Relaxed structures from a DFT study of Al in place of Ti at the 180° domain wall on (100) in tetragonal BaTiO3

They can include metastable forms and reference structures, such as a clean host or a free molecule. Learned potentials proposed many of the starting structures, and made any amorphous part.

The defect with the wall at one place (AlBa36O108Ti35, charge -1), relaxed in r2SCAN+rVV10:
180
Lattice="8.3186 0 0 0 7.8106 0 -0.0004 0 35.1627" pbc="T T T"
Ba 4.147 0.019 0.002
Ba 8.307 0.019 0.002
O 2.068 1.971 0.003
O 6.227 1.972 0.003
Ba 4.147 3.926 0.002
Ba 8.307 3.926 0.002
O 2.067 5.876 0.003
O 6.227 5.877 0.003
O 2.119 0.019 1.954
O 6.278 0.019 1.954
O 0.105 1.972 1.961
Ti 1.937 1.973 1.962
O 4.264 1.972 1.962
Ti 6.097 1.973 1.963
O 2.119 3.923 1.954
O 6.278 3.925 1.954
O 0.104 5.877 1.962
Ti 1.937 5.878 1.965
O 4.265 5.877 1.962
Ti 6.098 5.878 1.963
Ba 4.091 0.019 3.917
Ba 8.252 0.019 3.917
O 2.115 1.972 3.909
O 6.275 1.972 3.909
Ba 4.091 3.925 3.917
Ba 8.252 3.925 3.917
O 2.116 5.877 3.908
O 6.275 5.877 3.91
O 2.113 0.021 5.861
O 6.273 0.02 5.862
O 0.106 1.972 5.868
Ti 1.932 1.972 5.877
O 4.265 1.972 5.868
Ti 6.092 1.972 5.88
O 2.113 3.924 5.861
O 6.273 3.925 5.862
O 0.104 5.878 5.867
Ti 1.932 5.877 5.886
O 4.266 5.877 5.867
Ti 6.093 5.877 5.877
Ba 4.088 0.018 7.829
Ba 8.25 0.018 7.831
O 2.115 1.973 7.814
O 6.276 1.971 7.814
Ba 4.088 3.926 7.829
Ba 8.25 3.926 7.831
O 2.115 5.878 7.809
O 6.275 5.877 7.814
O 2.11 0.022 9.765
O 6.27 0.018 9.768
O 0.104 1.972 9.777
Ti 1.929 1.972 9.79
O 4.263 1.972 9.775
Ti 6.089 1.973 9.794
O 2.11 3.924 9.765
O 6.27 3.923 9.768
O 0.1 5.877 9.777
Ti 1.93 5.877 9.812
O 4.263 5.877 9.775
Ti 6.091 5.878 9.791
Ba 4.082 0.017 11.742
Ba 8.249 0.016 11.746
O 2.116 1.973 11.72
O 6.27 1.97 11.72
Ba 4.082 3.929 11.742
Ba 8.249 3.928 11.746
O 2.109 5.879 11.714
O 6.269 5.875 11.718
O 2.11 0.019 13.676
O 6.261 0.018 13.669
O 0.107 1.972 13.678
Ti 1.93 1.972 13.699
O 4.257 1.972 13.685
Ti 6.078 1.975 13.702
O 2.11 3.927 13.676
O 6.261 3.922 13.669
O 0.102 5.877 13.681
O 4.25 5.877 13.687
Ti 6.082 5.881 13.7
Ti 1.928 5.877 13.757
O 2.113 1.973 15.623
O 6.267 1.97 15.626
O 6.269 5.875 15.607
Ba 8.259 0.009 15.659
Ba 4.069 3.948 15.672
Ba 8.258 3.936 15.659
O 2.075 5.878 15.658
Ba 4.069 7.809 15.672
O 6.26 0.036 17.581
O 0.092 1.972 17.58
Ti 1.923 1.973 17.579
O 4.252 1.972 17.58
Ti 6.086 1.974 17.579
O 2.072 3.947 17.581
O 6.26 3.906 17.581
O 0.005 5.877 17.58
Al 1.87 5.879 17.58
O 4.326 5.877 17.581
Ti 6.179 5.879 17.579
O 2.072 7.807 17.581
Ba 8.262 0.009 19.502
O 2.115 1.972 19.537
O 6.269 1.971 19.535
Ba 4.072 3.947 19.488
Ba 8.261 3.936 19.502
O 2.077 5.877 19.502
Ba 4.072 7.808 19.488
O 6.271 5.877 19.554
Ti 1.938 5.878 21.402
O 2.122 0.017 21.488
O 6.275 0.02 21.496
O 0.112 1.972 21.48
Ti 1.939 1.973 21.461
O 4.262 1.972 21.473
Ti 6.089 1.973 21.457
O 2.122 3.926 21.488
O 6.275 3.924 21.495
O 0.106 5.877 21.478
O 4.255 5.878 21.472
Ti 6.093 5.878 21.459
Ba 4.148 0.018 23.42
Ba 8.316 0.016 23.418
O 2.072 1.971 23.444
O 6.225 1.972 23.445
Ba 4.148 3.928 23.42
Ba 8.316 3.93 23.418
O 6.224 5.877 23.447
O 2.067 5.877 23.45
O 2.02 0.021 25.398
O 6.18 0.019 25.396
Ti 2.201 1.974 25.377
O 4.033 1.972 25.395
Ti 6.361 1.974 25.372
O 8.193 1.972 25.393
O 2.02 3.922 25.398
O 6.18 3.924 25.396
Ti 2.199 5.879 25.353
O 4.034 5.877 25.393
Ti 6.358 5.879 25.375
O 8.191 5.878 25.394
Ba 0.046 0.019 27.337
Ba 4.203 0.019 27.336
Ba 0.046 3.927 27.337
Ba 4.203 3.928 27.336
O 2.02 1.971 27.354
O 6.18 1.971 27.353
O 2.02 5.877 27.359
O 6.18 5.876 27.354
O 2.022 0.019 29.307
O 6.181 0.018 29.305
Ti 2.203 1.974 29.29
O 4.03 1.972 29.3
Ti 6.362 1.975 29.287
O 8.188 1.972 29.3
O 2.022 3.922 29.307
O 6.181 3.923 29.305
Ti 2.203 5.879 29.281
O 4.031 5.877 29.3
Ti 6.361 5.88 29.289
O 8.187 5.877 29.301
Ba 0.044 0.02 31.25
Ba 4.202 0.02 31.25
O 2.02 1.971 31.259
O 6.178 1.971 31.259
Ba 0.044 3.926 31.251
Ba 4.202 3.926 31.25
O 2.019 5.876 31.261
O 6.178 5.876 31.258
O 2.016 0.019 33.215
O 6.175 0.019 33.214
Ti 2.198 1.974 33.205
O 4.03 1.972 33.206
Ti 6.357 1.973 33.204
O 8.189 1.972 33.206
O 2.016 3.923 33.215
O 6.175 3.924 33.214
Ti 2.198 5.879 33.202
O 4.031 5.877 33.206
Ti 6.356 5.879 33.204
O 8.188 5.878 33.206
